Relaxed structures from a DFT study of these cases:
- Si on In's site with added H near the interface of amorphous HfO2 on amorphous In2O3
- Si on In's site near the interface of amorphous HfO2 on amorphous In2O3

They can include metastable forms and reference structures, such as a clean host or a free molecule. Learned potentials proposed many of the starting structures, and made any amorphous part.

A periodic cell (HHf40In51O158Si, charge +2), relaxed in r2SCAN:
251
Lattice="11 0 0 0 11 0 0 0 26.2338" pbc="T T T"
O 10.911 9.523 0.043
Hf 5.418 5.525 0.19
Hf 7.734 8.251 0.239
O 9.525 7.213 0.286
O 5.868 9.522 0.252
O 10.973 4.6 0.425
In 9.835 0.26 0.592
O 1.117 0.85 0.567
O 3.815 6.566 0.622
O 7.743 0.913 0.72
In 1.733 5.768 0.73
O 2.734 3.731 0.984
O 2.835 9.684 1.176
In 5.76 0.393 1.381
In 0.788 2.92 1.381
In 4.419 8.371 1.524
O 3.805 1.311 1.586
O 8.683 9.429 1.71
O 9.947 1.995 1.853
O 6.586 7.475 1.876
In 7.978 2.863 1.991
O 5.575 4.716 1.997
In 10.654 8.412 1.964
O 1.401 7.322 2.214
In 2.174 0.177 2.482
O 6.128 2.093 2.624
In 4.225 3.123 2.655
O 1.035 4.8 2.891
O 8.286 4.68 3.078
O 0.215 10.24 3.136
O 5.635 10.17 3.201
O 1.391 1.976 3.282
In 6.554 5.92 3.397
In 7.435 9.022 3.35
O 4.243 7.519 3.48
In 10.175 5.382 3.639
O 9.802 7.477 3.732
In 2.377 6.47 3.837
In 10.333 1.378 3.866
O 8.299 1.897 4.035
O 3.515 4.502 4.167
In 6.375 0.899 4.506
O 2.698 10.539 4.512
O 4.361 1.946 4.598
In 1.587 3.606 4.649
O 10.439 3.427 4.733
O 7.02 7.495 4.727
In 4.248 9.031 4.945
O 7.874 10.309 4.943
In 0.825 9.608 5.095
O 6.439 4.882 5.295
In 8.332 3.541 5.404
O 2.253 8.048 5.377
O 1.271 5.575 5.57
O 10.726 0.478 5.705
O 9.211 5.497 5.743
In 8.904 7.534 5.72
In 4.81 3.645 5.766
In 3.234 0.849 6.112
O 6.747 2.327 6.152
O 5.105 10.632 6.197
O 1.856 2.559 6.457
O 10.326 8.883 6.482
In 8.991 10.593 6.63
In 6.085 6.295 6.849
O 4.641 7.881 6.779
In 10.784 4.891 7.033
In 2.663 6.677 7.027
O 4.259 5.165 7.191
O 4.265 2.295 7.402
O 9.653 3.051 7.41
O 7.443 7.87 7.425
In 0.351 1.545 7.528
O 1.915 10.842 7.57
In 6.057 1.32 7.803
In 5.698 9.303 7.997
O 1.626 4.987 8.136
O 7.452 10.742 8.075
O 10.255 6.515 8.264
O 10.183 0.027 8.39
In 2.944 3.485 8.456
O 7.256 5.241 8.536
O 1.774 7.669 8.609
In 0.374 9.162 8.553
O 4.747 0.011 9.006
In 8.454 7.017 9.049
In 8.688 3.421 9.308
O 1.504 2.075 9.364
O 6.67 2.383 9.524
In 2.663 0.24 9.575
O 9.591 8.781 9.74
In 0.849 6.01 9.774
O 5.348 8.113 9.774
O 10.429 4.354 9.892
In 5.981 4.486 10.04
In 8.769 10.808 9.976
O 4.04 3.887 10.144
O 1.327 9.903 10.43
H 3.832 7.377 10.529
O 9.337 1.784 10.638
O 6.842 10.028 10.638
In 5.607 0.862 10.805
O 7.651 7.48 11.014
Si 6.322 8.507 10.998
In 0.329 2.859 11.058
O 3.089 7.037 11.072
O 7.788 4.256 11.217
O 3.624 0.858 11.354
O 1.57 4.637 11.496
O 0.353 7.082 11.487
O 5.571 5.805 11.611
In 9.637 8.253 11.842
In 3.594 5.086 11.898
In 1.877 8.553 11.893
O 9.006 10.257 12.098
In 8.258 2.607 12.428
O 6.751 1.119 12.456
In 7.419 5.825 12.634
O 5.907 8.664 12.597
O 0.952 1.573 12.746
O 10.177 3.619 12.831
In 3.047 1.968 12.989
In 0.085 5.472 12.959
O 4.427 3.448 13.099
O 9.244 6.706 13.224
O 0.184 9.005 13.329
In 7.213 10.283 13.395
In 10.46 10.96 13.419
O 3.185 8.936 13.48
O 9.238 1.565 14.035
O 3.76 5.843 13.959
O 7.195 3.577 14.163
O 1.447 4.039 14.232
Hf 4.622 7.71 14.285
O 6.283 6.166 14.368
O 3.732 0.856 14.58
Hf 0.105 2.652 14.611
O 8.776 9.389 14.709
Hf 5.276 4.23 14.781
O 0.615 6.457 14.762
In 2.323 10.313 14.836
O 6.921 0.404 15.19
O 0.583 0.533 15.15
Hf 10.414 8.076 15.224
O 6.069 8.512 15.348
Hf 2.322 5.527 15.479
Hf 7.94 2.273 15.628
O 9.662 3.675 15.648
O 1.184 8.855 15.785
O 3.519 3.864 15.882
O 3.407 7.263 16.026
O 9.036 6.561 16.12
O 5.877 2.656 16.232
Hf 4.906 0.639 16.29
Hf 7.029 6.958 16.314
O 3.72 9.93 16.437
O 9.209 0.882 16.614
O 0.906 2.513 16.585
O 5.71 5.389 16.606
Hf 8.122 10.158 16.576
O 9.924 9.133 16.984
Hf 9.334 4.832 17.267
Hf 0.146 0.853 17.446
O 1.803 5.147 17.379
Hf 2.443 8.564 17.359
O 8.025 3.293 17.479
O 6.327 10.909 17.54
O 7.345 8.473 17.558
O 3.633 1.291 17.67
Hf 2.571 3.172 17.66
Hf 6.242 4.088 17.991
O 0.785 7.491 18.124
O 1.359 10.331 18.05
O 7.606 5.724 18.208
O 4.393 3.586 18.522
O 10.601 4.538 18.732
O 8.55 10.274 18.829
O 1.479 1.711 18.948
O 10.064 1.608 19.033
Hf 10.245 8.69 18.995
Hf 6.561 9.711 19.134
O 3.205 9.032 19.24
Hf 2.914 0.165 19.392
Hf 1.248 5.875 19.354
O 5.82 7.905 19.517
O 2.116 3.928 19.624
O 3.197 6.274 19.626
O 9.051 7.349 19.825
O 4.958 10.78 19.888
Hf 0.213 3.001 20.116
O 6.154 4.537 20.07
Hf 7.156 6.472 20.226
Hf 8.94 0.616 20.424
O 10.553 10.056 20.416
Hf 4.094 3.732 20.502
O 7.209 1.838 20.574
O 0.483 7.584 20.621
Hf 4.039 7.676 20.612
O 3.668 1.757 20.762
O 7.188 10.281 21.048
O 0.296 5.016 21.15
O 2.009 10.76 21.222
O 9.575 2.548 21.32
O 8.458 5.206 21.273
Hf 5.623 0.829 21.511
O 5.505 6.651 21.62
Hf 7.479 3.533 21.802
Hf 9.892 6.625 21.852
Hf 0.895 9.182 21.858
O 1.09 2.539 21.964
O 3.203 4.763 21.964
O 7.837 7.64 21.985
O 5.384 2.915 22.112
O 2.779 8.049 22.14
O 9.261 0.206 22.386
O 10.026 8.598 22.698
O 4.279 10.968 22.724
Hf 2.488 1.117 22.806
Hf 8.042 9.613 22.898
Hf 1.308 4.509 23
O 6.519 4.786 23.237
O 0.563 6.492 23.245
Hf 10.236 1.831 23.256
O 6.787 0.333 23.514
O 8.21 2.782 23.476
Hf 6.621 6.789 23.451
Hf 4.462 4.419 23.569
O 0.799 0.582 23.695
O 6.194 8.825 23.665
O 3.013 2.848 23.803
O 9.083 6.348 23.904
O 1.194 9.034 23.916
O 10.748 3.708 23.986
Hf 2.672 7.322 24.114
O 4.679 6.398 24.174
O 2.526 5.26 24.449
Hf 5.055 10.328 24.525
Hf 10.478 7.913 24.735
O 3.126 0.442 24.849
O 8.605 9.098 24.835
O 9.39 1.171 25.006
O 3.575 8.93 24.966
Hf 7.447 1.8 25.077
In 9.404 4.785 25.318
O 4.969 3.86 25.467
O 5.493 1.149 25.569
O 6.89 6.615 25.57
Hf 1.843 10.093 25.639
O 1.284 7.352 25.657
In 3.538 2.251 25.862
O 7.877 3.598 26.155

A periodic cell (HHf40In51O158Si, charge +2), relaxed in r2SCAN:
251
Lattice="11 0 0 0 11 0 0 0 26.2338" pbc="T T T"
O 10.909 9.514 0.037
Hf 5.419 5.524 0.203
Hf 7.733 8.229 0.249
O 9.525 7.215 0.302
O 5.856 9.52 0.257
O 10.965 4.583 0.42
In 9.836 0.251 0.613
O 1.107 0.851 0.563
O 3.805 6.553 0.614
O 7.743 0.901 0.732
In 1.727 5.751 0.734
O 2.727 3.721 0.987
O 2.822 9.695 1.159
In 5.754 0.389 1.393
In 0.78 2.908 1.378
In 4.389 8.364 1.51
O 3.802 1.31 1.596
O 8.674 9.422 1.721
O 6.556 7.46 1.85
O 9.934 1.99 1.874
In 7.966 2.86 2.001
O 5.57 4.709 2.008
In 10.663 8.408 1.957
O 1.421 7.328 2.195
In 2.163 0.176 2.482
O 6.122 2.085 2.641
In 4.223 3.12 2.669
O 1.024 4.807 2.887
O 8.272 4.688 3.062
O 0.209 10.245 3.127
O 5.629 10.195 3.234
O 1.382 1.979 3.28
In 6.542 5.927 3.403
In 7.423 9.055 3.357
O 4.225 7.547 3.478
In 10.158 5.381 3.623
O 9.865 7.488 3.749
In 2.368 6.488 3.838
In 10.323 1.402 3.894
O 8.284 1.922 4.07
O 3.515 4.512 4.166
O 2.684 10.562 4.533
In 6.363 0.916 4.55
O 4.359 1.964 4.637
In 1.591 3.613 4.64
O 7.044 7.508 4.682
O 10.438 3.446 4.759
In 4.234 9.057 4.95
O 7.862 10.323 4.988
In 0.8 9.617 5.087
O 6.421 4.908 5.325
In 8.307 3.558 5.433
O 2.237 8.068 5.386
O 1.286 5.591 5.564
O 10.712 0.487 5.72
O 9.194 5.511 5.703
In 8.921 7.554 5.709
In 4.79 3.667 5.796
In 3.213 0.87 6.148
O 6.726 2.341 6.205
O 5.087 10.661 6.24
O 1.843 2.564 6.44
O 10.346 8.902 6.513
In 8.982 10.595 6.678
O 4.634 7.901 6.761
In 6.073 6.325 6.893
In 10.768 4.902 6.972
In 2.639 6.695 7.027
O 4.229 5.19 7.201
O 7.491 7.895 7.34
O 9.639 3.091 7.432
In 0.335 1.588 7.538
O 4.225 2.33 7.474
O 1.897 10.887 7.637
In 6.027 1.375 7.885
In 5.706 9.326 7.999
O 1.567 4.995 8.136
O 10.193 6.481 8.248
O 7.419 10.77 8.159
O 10.146 0.089 8.416
In 2.968 3.585 8.531
O 7.279 5.275 8.561
In 0.42 9.247 8.575
O 1.788 7.667 8.665
In 8.41 7.106 9.046
O 4.727 0.007 9.071
In 8.64 3.446 9.314
O 1.484 2.178 9.373
In 2.651 0.369 9.639
O 6.634 2.477 9.573
O 5.67 7.937 9.552
In 0.706 5.995 9.747
O 9.601 8.816 9.702
O 10.324 4.384 10.032
In 8.687 10.802 10
In 6.007 4.643 10.106
H 3.06 7.477 10.054
O 4.038 4.269 10.151
O 1.335 9.987 10.433
O 9.284 1.823 10.65
In 5.58 0.765 10.876
O 6.701 9.842 10.9
O 3.202 7.371 11.015
In 0.304 2.865 11.097
O 7.792 7.442 11.109
Si 6.194 8.094 11.104
O 3.614 1.191 11.343
O 7.671 4.34 11.379
O 1.603 4.712 11.483
O 5.672 6.299 11.514
O 0.369 7.123 11.462
In 9.661 8.284 11.823
In 3.617 5.442 11.89
In 1.863 8.657 11.931
O 9.033 10.287 12.049
In 8.25 2.631 12.447
O 6.759 1.141 12.462
O 5.854 8.49 12.742
O 0.948 1.591 12.765
In 7.468 5.928 12.767
O 10.188 3.672 12.882
In 0.135 5.506 12.924
In 3.026 2.295 13.035
O 4.477 3.786 13.091
In 7.168 10.201 13.234
O 9.332 6.794 13.335
O 0.207 9.01 13.309
O 3.209 9.165 13.441
In 10.36 10.908 13.513
O 3.526 6.29 13.839
O 9.258 1.587 14.034
O 7.254 3.499 14.236
O 1.601 3.941 14.168
O 6.239 6.07 14.449
Hf 4.528 8 14.502
O 3.689 1.045 14.576
Hf 0.136 2.651 14.583
O 8.859 9.421 14.609
O 0.602 6.339 14.815
In 2.28 10.453 14.787
Hf 5.41 4.159 14.858
O 6.921 0.324 15.113
O 0.531 0.543 15.173
Hf 10.418 8.002 15.17
Hf 2.383 5.516 15.441
O 6.296 8.496 15.4
Hf 7.987 2.157 15.663
O 9.698 3.596 15.69
O 1.215 8.829 15.696
O 3.588 3.884 15.866
O 9.009 6.469 16.124
O 3.871 9.738 16.059
Hf 4.938 0.597 16.195
O 3.47 7.168 16.191
O 5.923 2.551 16.265
Hf 7.034 6.86 16.382
Hf 8.062 10.006 16.485
O 9.191 0.739 16.605
O 0.956 2.492 16.567
O 5.754 5.266 16.691
O 9.893 9 16.929
Hf 9.349 4.761 17.28
Hf 2.408 8.544 17.309
Hf 0.155 0.846 17.419
O 1.828 5.098 17.354
O 8.068 3.199 17.515
O 6.307 10.796 17.481
O 3.633 1.142 17.59
Hf 2.606 3.151 17.635
O 7.399 8.372 17.635
O 1.416 10.345 17.933
Hf 6.296 3.972 18.066
O 0.82 7.477 18.096
O 7.64 5.63 18.27
O 4.436 3.42 18.537
O 10.636 4.503 18.73
O 8.564 10.227 18.815
O 1.512 1.688 18.934
O 10.082 1.586 19.017
Hf 10.202 8.635 18.963
Hf 6.583 9.678 19.121
O 3.231 9.03 19.164
Hf 1.275 5.841 19.33
Hf 2.94 0.143 19.382
O 5.828 7.88 19.525
O 2.15 3.901 19.603
O 3.212 6.253 19.622
O 9.054 7.3 19.846
O 4.978 10.756 19.887
Hf 0.239 2.967 20.113
O 6.134 4.5 20.105
Hf 7.151 6.439 20.245
Hf 8.961 0.58 20.406
O 10.575 10.013 20.36
Hf 4.104 3.677 20.51
O 7.223 1.814 20.558
O 0.486 7.539 20.588
Hf 4.043 7.669 20.59
O 3.671 1.71 20.778
O 7.207 10.257 21.043
O 0.319 4.973 21.138
O 2.011 10.719 21.213
O 9.597 2.505 21.314
O 8.465 5.163 21.276
Hf 5.646 0.789 21.521
O 5.487 6.641 21.621
Hf 7.485 3.497 21.812
Hf 9.905 6.581 21.843
Hf 0.896 9.137 21.829
O 1.109 2.498 21.958
O 3.215 4.723 21.96
O 7.833 7.6 21.992
O 5.397 2.867 22.126
O 2.777 8.03 22.119
O 9.292 0.161 22.368
O 10.026 8.559 22.675
O 4.288 10.932 22.723
Hf 2.507 1.085 22.802
Hf 8.051 9.581 22.892
Hf 1.324 4.476 22.991
O 6.518 4.768 23.227
O 0.588 6.467 23.216
Hf 10.251 1.79 23.257
O 6.798 0.312 23.507
O 8.231 2.76 23.483
Hf 6.601 6.776 23.455
Hf 4.465 4.399 23.575
O 0.823 0.562 23.724
O 6.193 8.811 23.661
O 3.021 2.823 23.801
O 9.116 6.315 23.91
O 1.183 9.01 23.901
O 10.766 3.67 23.978
Hf 2.66 7.301 24.102
O 4.671 6.384 24.17
O 2.531 5.237 24.44
Hf 5.056 10.307 24.535
Hf 10.473 7.888 24.729
O 8.602 9.064 24.826
O 3.145 0.433 24.852
O 9.393 1.129 25.004
O 3.561 8.916 24.956
Hf 7.455 1.771 25.082
In 9.41 4.737 25.297
O 4.968 3.858 25.479
O 5.501 1.138 25.57
O 6.894 6.598 25.56
O 1.269 7.316 25.642
Hf 1.829 10.098 25.61
In 3.542 2.244 25.868
O 7.881 3.569 26.152

A periodic cell (HHf40In51O158Si, charge +2), relaxed in r2SCAN:
251
Lattice="11 0 0 0 11 0 0 0 26.2338" pbc="T T T"
O 10.871 9.516 0.004
Hf 7.716 8.132 0.242
O 9.537 7.178 0.29
O 5.809 9.434 0.305
O 10.978 4.592 0.404
Hf 5.672 5.434 0.351
In 1.825 5.68 0.532
O 3.951 6.378 0.512
O 1.049 0.873 0.557
In 9.818 0.246 0.654
O 7.723 0.893 0.753
O 2.719 3.681 0.994
O 2.733 9.727 1.092
In 4.177 8.275 1.285
In 5.737 0.321 1.423
In 0.75 2.926 1.381
O 3.796 1.281 1.607
O 6.638 7.075 1.654
O 8.653 9.373 1.685
O 9.894 2.019 1.897
In 10.742 8.338 1.873
O 1.56 7.279 2.021
In 7.913 2.865 2.058
O 5.637 4.563 2.134
In 2.113 0.192 2.439
O 6.117 1.99 2.684
In 4.217 3.064 2.705
O 1.005 4.809 2.892
O 0.186 10.225 3.035
O 8.255 4.667 3.17
O 1.369 1.999 3.274
O 4.28 7.525 3.297
O 5.674 10.191 3.296
In 7.528 9.177 3.377
In 6.495 5.95 3.473
In 10.154 5.409 3.62
In 2.399 6.458 3.727
O 10.03 7.533 3.761
In 10.319 1.481 3.915
O 8.278 1.951 4.126
O 3.538 4.525 4.159
O 2.673 10.596 4.489
In 6.362 0.941 4.619
In 1.609 3.645 4.621
O 7.152 7.584 4.568
O 4.37 1.997 4.675
O 10.456 3.483 4.817
In 4.239 9.076 4.751
In 0.768 9.588 4.975
O 7.862 10.371 5.065
O 2.238 8.078 5.203
In 8.276 3.631 5.432
O 6.403 4.999 5.428
O 1.331 5.627 5.537
O 10.748 0.51 5.687
O 9.198 5.566 5.674
In 8.925 7.593 5.723
In 4.804 3.688 5.837
In 3.235 0.874 6.135
O 5.089 10.675 6.185
O 6.732 2.37 6.268
O 1.923 2.615 6.411
O 4.627 7.893 6.507
O 10.345 8.964 6.479
In 9.01 10.659 6.706
In 10.798 4.989 6.907
In 2.655 6.768 6.919
In 5.999 6.34 7.1
O 4.172 5.186 7.236
O 7.458 7.971 7.328
In 0.368 1.712 7.456
O 4.245 2.321 7.538
O 9.714 3.197 7.453
O 1.914 10.956 7.622
In 5.682 9.345 7.786
In 6.075 1.452 8.033
O 1.546 5.034 8.13
O 10.145 6.535 8.193
O 7.439 10.787 8.288
O 10.205 0.239 8.36
In 2.991 3.668 8.516
O 1.74 7.749 8.49
In 0.455 9.347 8.492
O 7.276 5.358 8.622
In 8.407 7.213 9.064
O 5.356 7.617 9.056
O 4.756 10.976 9.056
O 1.476 2.272 9.35
In 8.732 3.66 9.285
O 6.868 2.657 9.494
In 2.612 0.464 9.585
In 0.734 6.155 9.649
O 9.652 8.984 9.617
In 8.862 0.019 9.97
In 6.025 4.528 10.134
O 4.042 4.24 10.197
O 10.325 4.604 10.17
O 1.368 10.018 10.41
Si 4.863 7.633 10.597
O 9.388 1.96 10.672
O 3.288 7.249 10.934
In 5.27 0.199 11.08
In 0.333 2.991 11.079
O 7.978 7.468 11.058
O 5.129 9.118 11.177
O 3.488 1.108 11.404
O 5.539 6.347 11.427
O 0.494 7.19 11.416
O 7.61 4.444 11.489
O 1.611 4.731 11.56
In 9.76 8.328 11.724
In 1.993 8.66 11.848
In 3.568 5.327 12.005
O 9.035 10.288 11.979
O 6.895 0.827 12.06
In 8.203 2.669 12.404
H 5.611 8.842 12.528
In 7.492 6.238 12.646
O 0.929 1.639 12.684
O 10.182 3.69 12.913
In 0.069 5.555 12.865
In 2.992 2.272 13.117
O 4.484 3.701 13.071
In 10.561 0.061 13.208
O 0.263 9.118 13.249
O 9.451 6.933 13.367
O 6.038 8.734 13.432
In 7.429 10.314 13.439
O 3.21 9.012 13.488
O 9.192 1.507 13.941
O 7.085 3.273 14.149
O 3.917 6.092 14.084
O 1.64 3.834 14.211
O 6.677 5.969 14.512
O 3.697 0.96 14.569
Hf 0.096 2.647 14.594
O 0.746 6.388 14.671
Hf 5.409 4.265 14.815
Hf 4.493 8.052 14.835
O 8.791 9.302 14.751
In 2.255 10.386 14.772
O 0.534 0.553 15.072
Hf 10.454 8.02 15.132
O 6.911 0.36 15.189
Hf 2.394 5.467 15.483
O 9.636 3.615 15.631
Hf 7.948 2.197 15.656
O 1.229 8.796 15.686
O 3.607 3.85 15.9
O 6.13 8.341 15.937
O 3.844 9.719 16.071
Hf 4.925 0.612 16.224
O 9.263 6.517 16.234
O 5.907 2.572 16.317
O 3.327 7.134 16.326
Hf 7.193 6.806 16.457
O 9.179 0.833 16.586
O 0.873 2.446 16.596
Hf 8.134 10.079 16.58
O 5.75 5.32 16.677
O 10.1 9.386 16.943
Hf 9.408 4.722 17.293
O 1.714 5.037 17.329
Hf 0.113 0.754 17.413
Hf 2.271 8.51 17.401
O 8.057 3.215 17.507
O 6.248 10.684 17.483
O 3.659 1.167 17.622
Hf 2.562 3.12 17.653
O 7.883 8.339 17.761
O 1.546 10.4 17.867
Hf 6.253 3.972 18.022
O 0.664 7.464 18.102
O 7.673 5.61 18.238
O 4.393 3.458 18.547
O 10.611 4.438 18.788
O 8.476 10.373 18.818
O 1.509 1.668 18.942
Hf 9.958 8.596 18.85
O 10.097 1.534 19.046
O 3.194 9.042 19.183
Hf 6.566 9.657 19.15
Hf 2.933 0.144 19.389
Hf 1.202 5.817 19.366
O 5.843 7.822 19.358
O 3.133 6.285 19.531
O 2.13 3.892 19.623
O 9.05 7.185 19.918
O 4.973 10.716 19.919
Hf 0.242 2.915 20.14
O 6.142 4.455 20.085
Hf 7.149 6.389 20.227
O 10.505 9.907 20.258
Hf 8.945 0.59 20.442
Hf 4.101 3.656 20.528
Hf 4.025 7.658 20.501
O 7.211 1.792 20.603
O 0.488 7.432 20.606
O 3.674 1.695 20.785
O 7.197 10.229 21.067
O 0.292 4.905 21.174
O 1.934 10.745 21.206
O 8.439 5.118 21.294
O 9.589 2.47 21.351
O 5.478 6.645 21.49
Hf 5.639 0.769 21.554
Hf 0.852 9.091 21.73
Hf 7.453 3.483 21.848
Hf 9.905 6.519 21.845
O 1.101 2.458 21.987
O 3.203 4.716 21.967
O 7.798 7.576 22.007
O 2.78 8.068 22.024
O 5.378 2.844 22.156
O 9.332 0.112 22.39
O 10.014 8.512 22.637
O 4.261 10.914 22.735
Hf 2.486 1.066 22.82
Hf 8.057 9.544 22.897
Hf 1.332 4.439 23.011
O 6.458 4.793 23.196
O 0.682 6.463 23.169
Hf 10.237 1.774 23.299
Hf 6.456 6.817 23.378
O 6.787 0.337 23.522
O 8.225 2.798 23.541
Hf 4.441 4.403 23.621
O 6.156 8.848 23.635
O 0.828 0.592 23.836
O 2.999 2.825 23.809
O 1.158 9.039 23.814
O 9.255 6.266 23.909
O 4.535 6.451 23.922
O 10.776 3.643 24.003
Hf 2.614 7.312 23.992
O 2.502 5.224 24.507
Hf 5.026 10.304 24.546
Hf 10.47 7.868 24.692
O 8.582 9.002 24.805
O 3.153 0.445 24.86
O 3.516 8.907 24.948
O 9.358 1.13 25.038
Hf 7.426 1.77 25.111
In 9.401 4.712 25.307
O 6.887 6.577 25.398
O 5.006 3.866 25.503
Hf 1.752 10.137 25.524
O 5.493 1.101 25.609
O 1.272 7.352 25.594
In 3.56 2.247 25.882
O 7.8 3.639 26.215

A periodic cell (HHf40In51O158Si, charge +2), relaxed in r2SCAN:
251
Lattice="11 0 0 0 11 0 0 0 26.2338" pbc="T T T"
O 10.918 9.528 0.024
Hf 5.407 5.573 0.205
Hf 7.733 8.249 0.232
O 5.883 9.542 0.216
O 9.532 7.219 0.287
O 10.977 4.62 0.403
In 9.838 0.266 0.622
O 1.105 0.873 0.554
O 3.809 6.622 0.625
O 7.741 0.932 0.732
In 1.733 5.791 0.784
O 2.728 3.763 0.985
O 2.847 9.725 1.147
In 5.751 0.421 1.365
In 0.778 2.939 1.358
O 3.802 1.348 1.572
In 4.426 8.422 1.566
O 8.7 9.45 1.666
O 6.553 7.491 1.828
O 9.93 2.033 1.851
In 7.956 2.91 1.996
O 5.566 4.759 2.009
In 10.681 8.435 1.955
O 1.456 7.382 2.232
In 2.17 0.211 2.466
O 6.111 2.119 2.619
In 4.214 3.174 2.648
O 0.997 4.846 2.863
O 8.215 4.729 3.121
O 5.62 10.179 3.137
O 0.221 10.269 3.097
O 1.376 2.019 3.262
In 7.462 9.105 3.313
In 6.445 6.03 3.438
O 4.294 7.546 3.527
In 10.138 5.429 3.609
O 9.847 7.524 3.726
In 10.318 1.465 3.876
In 2.396 6.537 3.874
O 8.285 1.989 4.034
O 3.502 4.596 4.144
In 6.345 0.956 4.498
O 2.711 10.566 4.48
O 4.3 2.067 4.571
In 1.593 3.663 4.611
O 7.059 7.616 4.679
O 10.439 3.502 4.773
O 7.927 10.43 4.839
In 4.301 9.084 5.002
In 0.841 9.643 5.054
In 8.234 3.664 5.328
O 6.36 5.036 5.345
O 2.294 8.106 5.423
O 1.286 5.636 5.56
O 10.771 0.53 5.669
O 9.179 5.544 5.692
In 8.903 7.576 5.724
In 4.769 3.728 5.78
In 3.214 0.921 6.066
O 6.67 2.461 6.11
O 5.122 10.807 6.075
O 1.854 2.617 6.415
O 10.358 8.927 6.448
In 9.035 10.654 6.553
O 4.702 8.002 6.843
In 10.764 4.881 6.925
In 6.037 6.335 7.015
In 2.632 6.729 7.068
O 4.194 5.223 7.229
O 4.23 2.355 7.446
O 7.51 7.857 7.417
In 0.362 1.619 7.513
O 9.679 3.075 7.463
O 1.913 10.905 7.542
In 6.026 1.329 7.721
O 7.469 10.829 7.877
O 1.548 4.992 8.133
O 10.178 6.446 8.207
In 5.885 9.29 8.159
O 10.207 0.083 8.35
In 2.949 3.585 8.505
In 0.436 9.246 8.506
O 7.253 5.168 8.565
O 1.748 7.668 8.68
O 4.726 10.96 8.944
In 8.425 7.022 9.103
In 8.682 3.42 9.325
O 1.499 2.161 9.369
In 2.689 0.346 9.522
O 6.64 2.35 9.503
O 5.656 7.708 9.579
In 0.676 6.013 9.716
O 9.704 8.805 9.7
In 8.889 10.786 9.972
In 5.992 4.438 10.067
O 10.339 4.39 10.084
O 4.012 4.18 10.175
O 6.915 10.063 10.165
O 1.391 9.988 10.377
In 5.649 0.77 10.734
O 9.351 1.762 10.671
H 6.778 9.414 10.883
In 0.324 2.862 11.119
O 8.174 7.062 11.111
Si 5.25 7.543 11.136
O 3.676 1.053 11.257
O 7.654 4.096 11.328
O 3.604 7.355 11.321
O 1.617 4.668 11.524
O 0.567 7.101 11.492
O 5.681 6.002 11.614
In 9.771 8.206 11.805
In 1.99 8.642 11.799
In 3.571 5.254 11.994
O 8.884 10.117 12.103
O 5.815 8.682 12.168
O 6.719 0.841 12.447
In 8.189 2.405 12.432
In 7.753 5.762 12.643
O 1.023 1.641 12.785
O 10.15 3.662 12.898
In 3.096 2.072 12.953
In 0.216 5.471 12.995
O 4.441 3.618 13.079
O 0.259 9.033 13.305
In 7.066 9.954 13.412
O 9.519 6.791 13.451
O 3.152 9.144 13.459
In 10.204 10.775 13.61
O 9.257 1.536 14.044
O 7.126 3.189 14.15
O 3.849 6.068 14.074
O 1.51 4.017 14.25
O 6.743 5.736 14.418
O 3.693 0.948 14.594
Hf 0.116 2.631 14.568
Hf 4.254 8.025 14.708
O 8.827 9.342 14.716
Hf 5.417 4.143 14.786
O 0.78 6.429 14.826
In 2.209 10.448 14.787
O 6.181 8.304 14.935
O 6.927 0.248 15.185
O 0.48 0.531 15.177
Hf 10.464 7.942 15.191
Hf 2.419 5.419 15.534
Hf 7.961 2.151 15.683
O 9.641 3.576 15.69
O 1.212 8.873 15.758
O 3.589 3.778 15.897
O 3.863 9.699 16.106
Hf 4.94 0.61 16.235
O 9.117 6.471 16.182
Hf 7.096 6.816 16.203
O 5.894 2.567 16.277
O 3.36 7.153 16.324
O 9.223 0.786 16.643
O 0.945 2.481 16.572
O 5.692 5.349 16.59
Hf 8.145 10.064 16.59
O 9.909 8.99 16.985
Hf 9.339 4.741 17.304
Hf 0.16 0.851 17.443
O 1.823 5.038 17.41
O 7.172 8.43 17.389
Hf 2.341 8.56 17.41
O 8.007 3.218 17.527
O 6.323 10.901 17.549
O 3.608 1.104 17.62
Hf 2.599 3.098 17.67
Hf 6.233 4.041 17.995
O 1.37 10.328 18.029
O 0.807 7.434 18.125
O 7.6 5.671 18.182
O 4.426 3.414 18.548
O 10.621 4.478 18.759
O 8.537 10.161 18.813
O 10.074 1.565 19.035
O 1.503 1.68 18.956
Hf 10.225 8.622 18.996
Hf 6.534 9.676 19.114
O 3.223 9.033 19.227
Hf 2.932 0.141 19.441
Hf 1.276 5.805 19.37
O 5.832 7.867 19.512
O 2.15 3.878 19.645
O 3.209 6.249 19.631
O 9.023 7.295 19.795
O 4.97 10.745 19.916
Hf 0.231 2.953 20.14
O 6.142 4.506 20.062
Hf 7.148 6.427 20.222
Hf 8.948 0.564 20.42
O 10.553 10.008 20.393
Hf 4.115 3.673 20.524
O 7.226 1.8 20.578
O 0.468 7.527 20.606
Hf 4.051 7.646 20.617
O 3.665 1.708 20.795
O 7.208 10.243 21.027
O 0.319 4.964 21.159
O 1.989 10.724 21.245
O 9.589 2.495 21.323
O 8.469 5.157 21.254
Hf 5.656 0.785 21.547
O 5.502 6.625 21.617
Hf 7.493 3.492 21.806
Hf 9.894 6.575 21.86
Hf 0.892 9.127 21.85
O 1.101 2.491 21.981
O 3.222 4.728 21.964
O 7.843 7.595 21.972
O 5.403 2.872 22.122
O 2.77 8.01 22.128
O 9.284 0.163 22.377
O 10.026 8.555 22.682
O 4.277 10.929 22.723
Hf 2.507 1.088 22.828
Hf 8.049 9.576 22.885
Hf 1.329 4.475 23.014
O 6.525 4.768 23.22
O 0.562 6.457 23.243
Hf 10.251 1.79 23.271
O 6.79 0.315 23.482
O 8.235 2.766 23.48
Hf 6.632 6.769 23.456
Hf 4.473 4.416 23.583
O 6.198 8.808 23.64
O 0.823 0.563 23.753
O 3.016 2.842 23.806
O 9.083 6.317 23.893
O 1.188 9.01 23.906
O 10.764 3.67 23.988
Hf 2.672 7.311 24.126
O 4.691 6.397 24.179
O 2.548 5.25 24.438
Hf 5.065 10.309 24.533
Hf 10.48 7.898 24.739
O 8.607 9.069 24.811
O 3.155 0.452 24.854
O 3.565 8.937 24.941
O 9.388 1.128 25.006
Hf 7.459 1.794 25.088
In 9.414 4.764 25.301
O 5.506 1.162 25.544
O 4.971 3.888 25.489
O 6.909 6.603 25.555
Hf 1.835 10.118 25.612
O 1.278 7.327 25.657
In 3.546 2.273 25.865
O 7.891 3.587 26.147
